Relaxed structures from a DFT study of Rh substituting for Al at the coincidence interface of RhAl(110) with O-terminated α-quartz SiO2(0001)

They can include metastable forms and reference structures, such as a clean host or a free molecule. Learned potentials proposed many of the starting structures, and made any amorphous part.

A periodic cell (Al60O72Rh62Si30), relaxed in r2SCAN with the first 38 atoms held:
224
Lattice="0 8.4245 0 -14.8926 0 0 0.5693 0.2004 23.4122" pbc="T T T"
Al -10.177 3.389 0.026
Al -4.3 7.672 0.021
Rh -2.67 1.131 0.125
Al -13.15 7.569 0.123
Rh -14.691 1.071 0.217
Rh -8.863 1.084 0.192
Rh -11.723 1.167 0.22
Rh -5.828 1.233 0.186
Rh -11.788 5.259 0.218
Rh -14.634 5.407 0.199
Rh -8.808 5.444 0.193
Rh -5.75 5.397 0.224
Rh -2.781 5.425 0.198
Si -7.641 7.001 20.704
Si -2.621 7.114 20.727
Si -10.2 2.523 20.787
Si -0.187 2.791 20.788
Si -5.125 2.963 20.756
Si -12.622 6.789 20.821
O -1.437 8.027 21.31
O -3.936 3.695 21.536
O -11.61 2.44 21.59
O -14.025 6.661 21.62
O -8.972 6.839 21.62
O -6.437 7.47 21.654
O -1.427 2.673 21.831
O -6.325 2.757 21.832
O -9.073 2.814 21.922
O -14.063 3.468 21.922
O -3.625 6.866 21.979
O -11.574 7.216 22.04
Al -0.347 7.653 22.608
Al -12.498 3.417 22.828
Al -9.851 7.687 22.899
Al -3.614 3.521 23.243
Al -6.742 3.625 23.315
Al -0.682 3.595 23.274
Al -6.664 7.776 23.361
Al -1.287 1.241 2.144
Al -7.278 1.262 2.136
Al -4.255 1.27 2.083
Rh -2.769 3.341 2.108
Rh -14.69 3.366 2.128
Al -7.254 5.486 2.129
Al -1.296 5.472 2.116
Al -13.203 1.261 2.17
Al -10.227 1.251 2.175
Rh -11.708 3.348 2.184
Rh -8.719 3.377 2.158
Rh -5.758 3.373 2.155
Al -13.199 5.452 2.194
Al -10.232 5.48 2.168
Al -4.262 5.47 2.153
Rh -14.703 7.542 2.189
Rh -11.682 7.568 2.185
Rh -8.731 7.583 2.186
Rh -5.756 7.599 2.161
Rh -2.789 7.597 2.163
Rh -2.78 1.278 4.245
Al -13.199 3.363 4.217
Al -10.227 3.374 4.222
Al -7.236 3.38 4.222
Al -4.266 3.367 4.191
Al -1.282 3.366 4.179
Rh -2.777 5.466 4.241
Al -13.198 7.576 4.211
Al -7.255 7.591 4.221
Al -4.258 7.592 4.208
Al -1.298 7.574 4.221
Rh -14.688 1.256 4.253
Rh -11.706 1.265 4.287
Rh -8.733 1.288 4.279
Rh -5.758 1.273 4.253
Rh -14.694 5.471 4.272
Rh -11.707 5.481 4.284
Rh -8.727 5.481 4.277
Rh -5.758 5.495 4.264
Al -10.204 7.583 4.253
Al -1.286 1.258 6.348
Rh -14.687 3.369 6.305
Rh -11.706 3.382 6.338
Rh -8.737 3.392 6.339
Rh -5.762 3.388 6.325
Rh -2.781 3.369 6.289
Rh -14.68 7.583 6.321
Rh -11.713 7.591 6.342
Rh -5.765 7.598 6.333
Rh -2.782 7.587 6.304
Al -13.193 1.263 6.374
Al -10.214 1.274 6.399
Al -7.242 1.274 6.385
Al -4.277 1.268 6.355
Al -13.198 5.481 6.386
Al -10.218 5.486 6.392
Al -7.243 5.496 6.393
Al -4.266 5.486 6.36
Al -1.292 5.479 6.363
Rh -8.724 7.6 6.351
Rh -2.782 1.248 8.379
Rh -14.666 1.25 8.426
Rh -11.704 1.283 8.436
Al -1.265 3.344 8.375
Al -13.204 3.38 8.422
Al -7.274 3.383 8.425
Al -4.3 3.386 8.39
Rh -14.685 5.486 8.422
Rh -8.726 5.512 8.445
Rh -2.779 5.473 8.363
Al -10.241 7.595 8.442
Al -4.31 7.582 8.432
Al -1.238 7.6 8.426
Rh -8.725 1.271 8.457
Rh -5.757 1.279 8.45
Al -10.22 3.385 8.482
Rh -11.708 5.473 8.457
Rh -5.763 5.498 8.469
Al -13.211 7.578 8.48
Al -7.222 7.613 8.519
Rh 0.151 3.391 10.34
Rh -2.823 3.459 10.292
Rh -11.775 3.283 10.405
Rh -5.762 3.328 10.422
Rh -8.718 3.357 10.397
Rh -2.719 7.448 10.351
Rh -11.741 7.546 10.395
Rh -8.787 7.54 10.402
Rh 0.17 7.431 10.501
Rh -5.687 7.612 10.542
Al -4.093 1.23 10.643
Al -13.297 1.221 10.724
Rh -1.335 1.246 10.664
Al -10.259 1.326 10.677
Al -7.257 5.59 10.663
Al -13.206 5.446 10.78
Al -1.315 5.356 10.847
Al -10.184 5.465 10.777
Al -7.17 1.268 10.902
Al -4.246 5.542 10.952
O -9.859 0.317 12.099
O -6.995 4.62 12.139
O -12.625 4.481 12.188
O -3.729 1.201 12.424
O -13.421 1.473 12.444
Rh -4.053 3.187 12.47
O -10.368 5.668 12.515
O -7.622 1.497 12.595
Al -1.766 7.374 12.597
O -4.55 5.195 12.742
O -1.467 5.557 12.719
O -5.469 7.685 12.76
O -0.201 7.953 13.01
Si -8.778 0.615 13.297
Si -11.478 4.819 13.315
Si -6.03 4.806 13.427
Si -4.419 0.172 13.49
Si -13.973 0.535 13.614
O -2.573 3.25 13.764
O -10.749 3.515 13.937
O -8.16 7.681 13.902
Si -1.668 4.526 13.996
O -2.978 7.731 13.998
O -5.588 3.402 14.15
O -12.745 8.098 14.236
O -9.558 1.296 14.536
O -0.234 3.975 14.509
O -12.22 5.548 14.55
O -6.8 5.593 14.598
O -4.854 0.987 14.817
O 0.232 1.361 14.82
Si -10.262 2.593 15.162
O -2.276 5.485 15.162
Si -7.718 6.81 15.167
Si -12.65 6.896 15.306
Si -5.329 2.416 15.419
Si -0.168 2.73 15.548
Si -2.779 6.955 15.503
O -9.064 6.372 15.968
O -14.097 6.736 16.017
O -11.553 2.204 16.052
O -4.226 6.95 16.146
O -6.741 2.27 16.154
O -9.185 3.29 16.158
O -1.581 2.53 16.291
O -6.784 7.573 16.251
O -4.205 3.036 16.393
O -11.554 7.208 16.443
O -1.655 7.682 16.395
O -13.968 3.111 16.66
Si -7.874 2.983 17.053
Si -10.089 6.984 17.067
Si -0.263 7.23 17.124
Si -5.452 7.358 17.13
Si -12.497 2.809 17.207
Si -2.822 2.916 17.228
O -7.359 4.397 17.627
O -9.605 8.428 17.596
O -11.925 4.2 17.782
O -5.121 0.331 17.862
O 0.289 8.509 17.944
O -2.529 4.315 17.988
O -0.517 6.007 18.142
O -5.574 6.172 18.208
O -2.957 1.751 18.335
O -8.149 2.015 18.312
O -12.581 1.739 18.412
O -10.177 6.016 18.37
Si -6.456 4.975 18.834
Si -8.87 0.687 18.855
Si -4.041 0.758 18.993
Si -11.095 4.851 18.996
Si -1.411 4.947 18.967
Si -13.609 0.69 19.063
O -5.533 3.8 19.428
O -0.445 3.778 19.547
O -3.309 7.831 19.463
O -7.828 8.077 19.504
O -10.192 3.739 19.72
O -12.715 7.945 19.717
O -9.917 1.13 20.017
O -7.365 5.556 20.029
O -12.128 5.435 20.114
O 0.431 1.421 20.228
O -4.735 1.471 20.248
O -2.095 5.675 20.22

A slab (Al60O72Rh62Si30, net moment 1.9 μB), relaxed in r2SCAN with the first 38 atoms held:
224
Lattice="0 8.4245 0 -14.8926 0 0 0 0 36.87" pbc="T T F"
Si -5.125 2.963 15.341
Si -7.641 7.001 15.289
Si -2.621 7.114 15.312
Si -10.2 2.523 15.372
Si -0.187 2.791 15.373
Si -12.622 6.789 15.406
O -1.437 8.027 15.895
O -3.936 3.695 16.121
O -11.61 2.44 16.175
O -14.025 6.661 16.205
O -8.972 6.839 16.205
O -6.437 7.47 16.239
O -1.427 2.673 16.416
O -6.325 2.757 16.416
O -9.073 2.814 16.507
O -14.063 3.468 16.507
O -3.625 6.866 16.564
O -11.574 7.216 16.624
Al -0.347 7.653 17.193
Al -12.498 3.417 17.413
Al -9.851 7.687 17.483
Al -3.614 3.521 17.828
Al -6.742 3.625 17.899
Al -0.682 3.595 17.859
Al -6.664 7.776 17.946
Al -9.608 3.59 18.023
Al -3.731 7.873 18.018
Rh -2.101 1.332 18.122
Al -12.581 7.77 18.12
Rh -14.122 1.272 18.214
Rh -8.294 1.284 18.189
Rh -11.154 1.368 18.217
Rh -5.258 1.433 18.183
Rh -11.219 5.459 18.215
Rh -14.065 5.607 18.196
Rh -8.239 5.644 18.19
Rh -5.18 5.597 18.221
Rh -2.212 5.625 18.195
O -2.748 1.037 6.5
O -8.439 1.5 6.646
O -6.136 5.407 6.628
O -11.154 5.582 6.607
O -4.101 1.057 6.682
O -13.622 1.514 6.816
O -1.945 4.701 6.778
O -10.154 6.41 7.567
O -5.234 6.354 7.574
O -7.537 2.225 7.77
O -12.613 2.354 7.75
Si -8.527 0.998 8.181
Si -3.43 1.28 8.245
Si -6.11 5.149 8.223
Si -11.075 5.219 8.181
Si -2.045 4.264 8.332
Si -13.467 1.124 8.383
O -2.78 2.787 8.407
O -10.401 3.882 8.716
O -7.963 8.016 8.658
O -12.765 8.185 8.821
O -2.748 8.322 8.808
O -5.372 3.91 8.884
O -9.788 1.352 9.119
O -0.625 3.974 9.096
O -2.641 5.586 9.11
O -4.756 1.388 9.22
O -7.347 5.526 9.182
O -12.265 5.624 9.19
O -14.658 1.446 9.415
Si -10.3 2.715 9.816
Si -7.879 6.906 9.822
Si -2.874 7.042 9.807
Si -12.751 6.987 9.907
Si -5.294 2.707 9.957
Si -0.334 2.79 10.14
O -11.739 2.402 10.497
O -9.327 6.582 10.476
O -14.214 6.783 10.521
O -4.344 6.966 10.496
O -6.758 2.419 10.594
O -1.681 2.394 10.93
O -9.271 3.176 10.969
O -1.809 7.323 11.014
O -6.887 7.451 10.974
O -4.261 3.161 11.122
O -11.75 7.338 11.13
O -14.118 3.273 11.211
Si -5.421 7.315 11.644
Si -12.656 2.884 11.743
Si -7.829 2.985 11.665
Si -10.259 7.104 11.69
Si -0.361 7.159 11.691
Si -2.863 2.931 11.886
O -9.689 0.086 12.223
O -7.355 4.411 12.238
O -5.077 0.289 12.392
O -12.023 4.199 12.416
O -14.749 0.049 12.515
O -2.446 4.347 12.542
O -12.723 1.698 12.84
O -0.383 5.97 12.783
O -5.463 6.132 12.752
O -7.978 1.952 12.901
O -10.267 6.045 12.927
O -3.006 1.811 13.031
Si -8.834 0.704 13.44
Si -6.4 4.995 13.406
Si -13.698 0.651 13.59
Si -4.081 0.746 13.585
Si -11.129 4.848 13.581
Si -1.36 4.96 13.559
O -5.506 3.806 14.017
O -0.426 3.775 14.144
O -3.324 7.839 14.069
O -7.843 8.046 14.074
O -10.203 3.737 14.289
O -12.767 7.931 14.273
O -9.878 1.15 14.603
O -7.311 5.573 14.606
O -12.121 5.423 14.739
O -14.468 1.421 14.797
O -4.812 1.446 14.836
O -2.077 5.683 14.8
Al -0.719 1.443 20.142
Al -6.704 1.459 20.131
Al -3.685 1.47 20.081
Rh -2.2 3.541 20.119
Rh -14.127 3.568 20.134
Al -6.682 5.681 20.123
Al -0.729 5.673 20.114
Al -9.659 1.449 20.167
Al -12.64 1.462 20.166
Rh -11.142 3.545 20.184
Rh -8.148 3.574 20.157
Rh -5.184 3.569 20.158
Al -12.633 5.65 20.19
Al -9.665 5.676 20.16
Al -3.69 5.667 20.15
Rh -14.136 7.743 20.19
Rh -11.119 7.767 20.182
Rh -8.161 7.778 20.183
Rh -5.185 7.796 20.16
Rh -2.22 7.8 20.172
Al -12.641 3.562 22.226
Al -9.659 3.569 22.224
Al -6.657 3.572 22.228
Al -3.694 3.567 22.213
Al -0.714 3.567 22.201
Rh -2.207 5.665 22.249
Al -12.637 7.775 22.219
Al -9.638 7.777 22.242
Al -6.681 7.785 22.219
Al -3.686 7.789 22.216
Al -0.729 7.776 22.231
Rh -14.126 1.458 22.256
Rh -11.142 1.46 22.278
Rh -8.163 1.48 22.267
Rh -5.179 1.466 22.253
Rh -2.21 1.482 22.265
Rh -14.132 5.672 22.271
Rh -11.141 5.676 22.274
Rh -8.157 5.671 22.269
Rh -5.185 5.688 22.26
Al -12.628 1.467 24.348
Al -6.669 1.472 24.347
Rh -14.128 3.574 24.336
Rh -11.141 3.58 24.346
Rh -8.163 3.576 24.346
Rh -5.182 3.576 24.347
Rh -14.124 7.787 24.334
Rh -11.138 7.782 24.343
Rh -8.161 7.792 24.345
Rh -5.189 7.79 24.341
Rh -2.211 7.781 24.335
Al -9.657 1.471 24.362
Al -3.685 1.472 24.369
Al -0.728 1.467 24.357
Rh -2.207 3.588 24.353
Al -12.64 5.68 24.354
Al -9.647 5.679 24.358
Al -6.674 5.68 24.358
Al -3.695 5.68 24.353
Al -0.72 5.681 24.367
Rh -14.104 1.455 26.385
Rh -11.14 1.469 26.416
Rh -8.163 1.468 26.41
Rh -5.195 1.473 26.419
Rh -2.194 1.452 26.436
Rh -14.11 5.699 26.406
Rh -11.137 5.68 26.416
Rh -8.169 5.683 26.418
Rh -5.19 5.677 26.414
Rh -2.214 5.705 26.427
Al -12.634 3.579 26.458
Al -9.656 3.573 26.48
Al -6.684 3.579 26.48
Al -3.684 3.577 26.5
Al -0.732 3.556 26.505
Al -12.618 7.786 26.455
Al -9.656 7.788 26.479
Al -6.682 7.783 26.48
Al -3.714 7.79 26.466
Al -0.725 7.81 26.517
Rh -14.099 3.673 28.436
Rh -11.156 3.557 28.467
Rh -8.181 3.572 28.474
Rh -5.218 3.585 28.481
Rh -2.231 3.637 28.506
Rh -14.099 7.685 28.503
Rh -2.267 7.734 28.532
Rh -11.151 7.796 28.468
Rh -8.18 7.787 28.473
Rh -5.213 7.761 28.468
Al -12.746 1.469 28.626
Al -9.663 1.471 28.614
Al -6.706 1.467 28.615
Al -3.763 1.474 28.564
Al -12.59 5.673 28.648
Al -9.672 5.673 28.627
Al -6.699 5.674 28.631
Al -3.719 5.666 28.642
Al -0.747 5.666 28.608
Rh -0.573 1.518 28.75
Al -0.707 8.136 30.408
Rh -2.382 1.419 30.464

A slab (Al60O72Rh62Si30, net moment 1.9 μB), relaxed in r2SCAN with the first 38 atoms held:
224
Lattice="0 8.4245 0 -14.8926 0 0 0 0 36.87" pbc="T T F"
Si -5.125 2.963 15.341
Si -7.641 7.001 15.289
Si -2.621 7.114 15.312
Si -10.2 2.523 15.372
Si -0.187 2.791 15.373
Si -12.622 6.789 15.406
O -1.437 8.027 15.895
O -3.936 3.695 16.121
O -11.61 2.44 16.175
O -14.025 6.661 16.205
O -8.972 6.839 16.205
O -6.437 7.47 16.239
O -1.427 2.673 16.416
O -6.325 2.757 16.416
O -9.073 2.814 16.507
O -14.063 3.468 16.507
O -3.625 6.866 16.564
O -11.574 7.216 16.624
Al -0.347 7.653 17.193
Al -12.498 3.417 17.413
Al -9.851 7.687 17.483
Al -3.614 3.521 17.828
Al -6.742 3.625 17.899
Al -0.682 3.595 17.859
Al -6.664 7.776 17.946
Al -9.608 3.59 18.023
Al -3.731 7.873 18.018
Rh -2.101 1.332 18.122
Al -12.581 7.77 18.12
Rh -14.122 1.272 18.214
Rh -8.294 1.284 18.189
Rh -11.154 1.368 18.217
Rh -5.258 1.433 18.183
Rh -11.219 5.459 18.215
Rh -14.065 5.607 18.196
Rh -8.239 5.644 18.19
Rh -5.18 5.597 18.221
Rh -2.212 5.625 18.195
O -2.749 1.037 6.5
O -8.44 1.499 6.645
O -6.139 5.407 6.627
O -11.154 5.582 6.607
O -4.102 1.055 6.682
O -13.624 1.513 6.816
O -1.944 4.701 6.778
O -10.154 6.41 7.568
O -5.235 6.352 7.572
O -12.614 2.353 7.749
O -7.538 2.224 7.769
Si -8.527 0.997 8.18
Si -3.429 1.279 8.245
Si -6.111 5.148 8.223
Si -11.075 5.219 8.18
Si -2.045 4.264 8.332
Si -13.467 1.123 8.383
O -2.779 2.786 8.407
O -10.401 3.881 8.716
O -7.963 8.016 8.658
O -12.765 8.184 8.82
O -2.747 8.321 8.808
O -5.372 3.909 8.883
O -9.788 1.351 9.119
O -0.624 3.973 9.095
O -2.641 5.585 9.11
O -4.755 1.387 9.22
O -7.347 5.526 9.182
O -12.265 5.624 9.19
O -14.658 1.446 9.416
Si -10.3 2.714 9.816
Si -7.878 6.906 9.822
Si -2.874 7.041 9.807
Si -12.751 6.986 9.907
Si -5.294 2.707 9.957
Si -0.334 2.789 10.14
O -11.739 2.402 10.496
O -9.327 6.581 10.476
O -14.214 6.782 10.521
O -4.344 6.965 10.496
O -6.757 2.419 10.594
O -1.681 2.394 10.93
O -9.271 3.175 10.969
O -1.808 7.322 11.014
O -6.887 7.451 10.974
O -4.261 3.162 11.121
O -11.75 7.338 11.13
O -14.118 3.273 11.211
Si -5.421 7.315 11.644
Si -12.656 2.884 11.743
Si -7.829 2.985 11.664
Si -10.259 7.104 11.69
Si -0.36 7.159 11.691
Si -2.863 2.932 11.886
O -9.689 0.086 12.223
O -7.355 4.411 12.238
O -5.077 0.289 12.391
O -12.022 4.199 12.415
O -14.748 0.049 12.515
O -2.446 4.348 12.542
O -12.723 1.698 12.84
O -0.383 5.97 12.783
O -5.463 6.131 12.751
O -7.978 1.952 12.901
O -10.267 6.045 12.927
O -3.006 1.811 13.031
Si -8.834 0.705 13.44
Si -6.4 4.995 13.406
Si -13.698 0.651 13.589
Si -4.081 0.746 13.584
Si -11.129 4.848 13.581
Si -1.36 4.96 13.559
O -5.506 3.806 14.017
O -0.426 3.775 14.144
O -3.324 7.84 14.069
O -7.843 8.046 14.074
O -10.203 3.737 14.289
O -12.767 7.931 14.273
O -9.878 1.15 14.602
O -7.311 5.573 14.606
O -12.121 5.423 14.739
O -14.468 1.421 14.797
O -4.812 1.446 14.835
O -2.077 5.683 14.8
Al -0.716 1.442 20.142
Al -6.708 1.459 20.132
Al -3.685 1.469 20.079
Rh -2.199 3.54 20.113
Rh -14.124 3.567 20.133
Al -6.685 5.681 20.123
Al -3.691 5.667 20.147
Al -0.726 5.673 20.112
Al -9.659 1.449 20.173
Al -12.637 1.462 20.17
Rh -11.14 3.545 20.187
Rh -8.15 3.574 20.158
Rh -5.186 3.569 20.155
Al -12.631 5.651 20.19
Al -9.665 5.677 20.162
Rh -14.133 7.744 20.191
Rh -11.119 7.768 20.186
Rh -8.163 7.779 20.185
Rh -5.187 7.797 20.157
Rh -2.218 7.799 20.165
Rh -5.183 1.465 22.249
Al -12.636 3.562 22.228
Al -9.66 3.568 22.23
Al -6.661 3.572 22.226
Al -3.694 3.565 22.203
Al -0.711 3.565 22.194
Rh -2.205 5.666 22.238
Al -12.633 7.777 22.224
Al -9.638 7.781 22.25
Al -6.685 7.787 22.221
Al -3.687 7.79 22.206
Al -0.727 7.778 22.228
Rh -14.123 1.458 22.261
Rh -11.144 1.461 22.292
Rh -8.163 1.482 22.278
Rh -2.209 1.479 22.252
Rh -14.127 5.672 22.271
Rh -11.139 5.677 22.28
Rh -8.16 5.672 22.273
Rh -5.187 5.69 22.25
Rh -14.119 3.577 24.335
Rh -5.185 3.582 24.327
Rh -2.205 3.582 24.319
Al -3.695 5.678 24.342
Rh -14.12 7.787 24.338
Rh -5.189 7.786 24.333
Rh -2.212 7.784 24.317
Al -12.643 1.468 24.378
Al -9.652 1.472 24.379
Al -6.659 1.472 24.367
Al -3.688 1.475 24.356
Al -0.732 1.467 24.361
Rh -11.143 3.579 24.359
Rh -8.167 3.58 24.352
Al -12.632 5.681 24.359
Al -9.649 5.681 24.368
Al -6.675 5.683 24.354
Al -0.721 5.682 24.352
Rh -11.137 7.787 24.356
Rh -8.161 7.793 24.356
Rh -14.133 1.454 26.427
Rh -11.142 1.473 26.436
Rh -8.161 1.471 26.433
Rh -5.174 1.49 26.421
Rh -2.208 1.467 26.424
Al -0.703 3.558 26.447
Rh -14.106 5.699 26.407
Rh -11.138 5.681 26.43
Rh -8.166 5.689 26.428
Rh -5.2 5.666 26.402
Rh -2.209 5.685 26.381
Al -3.715 7.807 26.445
Al -12.643 3.573 26.482
Al -9.653 3.577 26.495
Al -6.688 3.572 26.461
Al -3.688 3.559 26.472
Al -12.618 7.795 26.468
Al -9.652 7.791 26.495
Al -6.662 7.794 26.48
Al -0.725 7.806 26.475
Rh -5.17 7.73 28.449
Rh -14.138 3.634 28.452
Rh -11.157 3.565 28.483
Rh -8.154 3.57 28.482
Rh -5.195 3.631 28.484
Rh -2.187 3.729 28.458
Rh -2.229 7.638 28.456
Rh -14.114 7.735 28.488
Rh -11.151 7.797 28.485
Rh -8.147 7.803 28.482
Al -12.754 1.479 28.627
Al -9.651 1.472 28.613
Al -6.55 1.463 28.625
Al -12.629 5.672 28.635
Al -9.652 5.684 28.623
Al -6.677 5.693 28.634
Al -3.738 5.685 28.606
Al -0.678 5.681 28.608
Rh -3.614 1.44 28.811
Rh -0.805 1.501 28.813
Al -3.624 3.199 30.341
Al -0.795 8.166 30.342

A slab (Al60O72Rh62Si30, net moment 1.2 μB), relaxed in r2SCAN with the first 38 atoms held:
224
Lattice="0 8.4245 0 -14.8926 0 0 0 0 36.87" pbc="T T F"
Si -5.125 2.963 15.341
Si -7.641 7.001 15.289
Si -2.621 7.114 15.312
Si -10.2 2.523 15.372
Si -0.187 2.791 15.373
Si -12.622 6.789 15.406
O -1.437 8.027 15.895
O -3.936 3.695 16.121
O -11.61 2.44 16.175
O -14.025 6.661 16.205
O -8.972 6.839 16.205
O -6.437 7.47 16.239
O -1.427 2.673 16.416
O -6.325 2.757 16.416
O -9.073 2.814 16.507
O -14.063 3.468 16.507
O -3.625 6.866 16.564
O -11.574 7.216 16.624
Al -0.347 7.653 17.193
Al -12.498 3.417 17.413
Al -9.851 7.687 17.483
Al -3.614 3.521 17.828
Al -6.742 3.625 17.899
Al -0.682 3.595 17.859
Al -6.664 7.776 17.946
Al -9.608 3.59 18.023
Al -3.731 7.873 18.018
Rh -2.101 1.332 18.122
Al -12.581 7.77 18.12
Rh -14.122 1.272 18.214
Rh -8.294 1.284 18.189
Rh -11.154 1.368 18.217
Rh -5.258 1.433 18.183
Rh -11.219 5.459 18.215
Rh -14.065 5.607 18.196
Rh -8.239 5.644 18.19
Rh -5.18 5.597 18.221
Rh -2.212 5.625 18.195
O -4.181 2.2 5.882
Rh -4.224 3.952 6.338
O -6.5 4.433 6.457
O -11.17 5.458 6.539
O -3.603 1.087 6.702
O -2.347 4.429 6.726
O -13.496 1.578 6.787
O -8.084 2.027 6.888
O -5.517 5.517 6.996
O -10.189 6.379 7.429
O -12.529 2.407 7.769
Si -6.494 4.625 8.11
Si -11.098 5.235 8.14
O -7.494 2.724 8.178
Si -8.347 1.273 8.32
Si -3.509 1.306 8.322
Si -2.156 4.227 8.299
Si -13.427 1.184 8.361
O -7.797 8.242 8.618
O -2.842 2.75 8.673
O -10.377 3.963 8.775
O -7.523 5.633 8.808
O -12.748 8.236 8.809
O -2.801 8.348 8.818
O -0.664 3.99 8.951
O -4.94 1.4 9.127
O -9.718 1.461 9.108
O -2.665 5.592 9.087
O -12.288 5.677 9.12
O -5.53 4.007 9.215
O -14.652 1.506 9.346
Si -7.851 6.97 9.666
Si -2.864 7.036 9.798
Si -10.3 2.782 9.86
Si -12.745 7.026 9.885
Si -5.345 2.64 10.08
Si -0.322 2.865 10.057
O -9.31 6.713 10.327
O -11.723 2.391 10.497
O -14.195 6.812 10.51
O -4.317 6.966 10.495
O -6.8 2.286 10.718
O -6.838 7.333 10.855
O -1.585 2.462 10.969
O -9.265 3.208 11.014
O -1.786 7.333 10.976
O -14.065 3.386 11.066
O -11.715 7.348 11.087
O -4.242 2.992 11.185
Si -10.214 7.118 11.624
Si -5.408 7.287 11.624
Si -12.678 2.911 11.715
Si -0.358 7.142 11.683
Si -7.85 2.973 11.754
Si -2.812 2.874 11.925
O -9.658 0.088 12.204
O -7.32 4.41 12.219
O -5.094 0.274 12.365
O -12.012 4.2 12.394
O -14.775 0.011 12.54
O -2.506 4.306 12.6
O -0.41 5.908 12.715
O -5.46 6.13 12.746
O -12.81 1.711 12.782
O -10.205 6 12.807
O -2.93 1.703 13.016
O -8.031 1.987 13.005
Si -6.39 4.999 13.414
Si -8.863 0.693 13.476
Si -11.094 4.853 13.544
Si -13.721 0.645 13.594
Si -4.082 0.715 13.57
Si -1.374 4.939 13.561
O -5.502 3.809 14.012
O -0.422 3.76 14.124
O -3.363 7.794 14.063
O -7.849 8.037 14.064
O -10.195 3.725 14.261
O -12.767 7.941 14.267
O -9.927 1.126 14.612
O -7.322 5.576 14.589
O -12.074 5.465 14.685
O -14.475 1.418 14.796
O -4.812 1.459 14.789
O -2.052 5.692 14.796
Al -0.718 1.445 20.142
Al -6.707 1.461 20.133
Al -3.685 1.472 20.079
Rh -2.199 3.544 20.117
Rh -14.125 3.568 20.133
Al -6.685 5.683 20.123
Al -3.692 5.669 20.149
Al -0.727 5.675 20.113
Al -12.637 1.464 20.169
Al -9.661 1.45 20.172
Rh -11.14 3.547 20.188
Rh -8.151 3.574 20.158
Rh -5.187 3.571 20.156
Al -12.632 5.651 20.191
Al -9.665 5.678 20.163
Rh -14.134 7.745 20.191
Rh -11.119 7.767 20.184
Rh -8.163 7.78 20.184
Rh -5.187 7.798 20.158
Rh -2.219 7.801 20.167
Al -12.638 3.563 22.23
Al -9.66 3.569 22.231
Al -6.661 3.573 22.228
Al -3.696 3.567 22.206
Al -0.711 3.567 22.196
Rh -2.206 5.667 22.242
Al -12.634 7.778 22.222
Al -9.638 7.781 22.247
Al -6.685 7.788 22.221
Al -3.688 7.792 22.209
Al -0.728 7.78 22.228
Rh -14.123 1.46 22.257
Rh -11.144 1.461 22.288
Rh -8.165 1.482 22.273
Rh -5.182 1.467 22.251
Rh -2.21 1.483 22.256
Rh -14.13 5.673 22.271
Rh -11.14 5.678 22.279
Rh -8.159 5.672 22.272
Rh -5.188 5.69 22.255
Rh -14.125 3.577 24.338
Rh -5.184 3.58 24.34
Rh -2.207 3.583 24.334
Al -3.696 5.681 24.34
Rh -14.121 7.79 24.335
Rh -5.19 7.789 24.337
Rh -2.213 7.788 24.322
Al -12.643 1.47 24.375
Al -9.657 1.473 24.374
Al -6.664 1.473 24.359
Al -3.691 1.474 24.358
Al -0.722 1.47 24.352
Rh -11.143 3.579 24.356
Rh -8.162 3.576 24.354
Al -12.635 5.681 24.357
Al -9.646 5.68 24.367
Al -6.676 5.682 24.359
Al -0.722 5.683 24.357
Rh -11.138 7.787 24.351
Rh -8.16 7.795 24.353
Rh -14.136 1.456 26.426
Rh -11.145 1.472 26.433
Rh -8.16 1.47 26.423
Rh -5.182 1.474 26.422
Rh -2.197 1.452 26.419
Rh -14.111 5.701 26.4
Rh -11.138 5.68 26.422
Rh -8.162 5.684 26.425
Rh -5.188 5.679 26.411
Rh -2.222 5.702 26.395
Al -3.718 7.794 26.45
Al -12.641 3.576 26.48
Al -9.653 3.576 26.491
Al -6.673 3.577 26.485
Al -3.687 3.575 26.471
Al -0.721 3.566 26.471
Al -12.614 7.794 26.461
Al -9.654 7.789 26.49
Al -6.671 7.789 26.485
Al -0.719 7.805 26.478
Rh -14.124 3.665 28.448
Rh -2.211 3.665 28.446
Rh -11.15 3.556 28.482
Rh -8.162 3.574 28.48
Rh -5.176 3.557 28.474
Rh -14.101 7.697 28.484
Rh -2.235 7.695 28.475
Rh -11.149 7.797 28.479
Rh -8.162 7.786 28.478
Rh -5.18 7.797 28.47
Al -12.766 1.479 28.639
Al -9.652 1.469 28.625
Al -6.669 1.469 28.624
Al -3.567 1.477 28.634
Al -12.602 5.667 28.643
Al -9.665 5.676 28.626
Al -6.659 5.675 28.624
Al -3.729 5.67 28.642
Al -0.722 5.668 28.582
Rh -0.725 1.504 28.806
Al -0.729 8.138 30.331
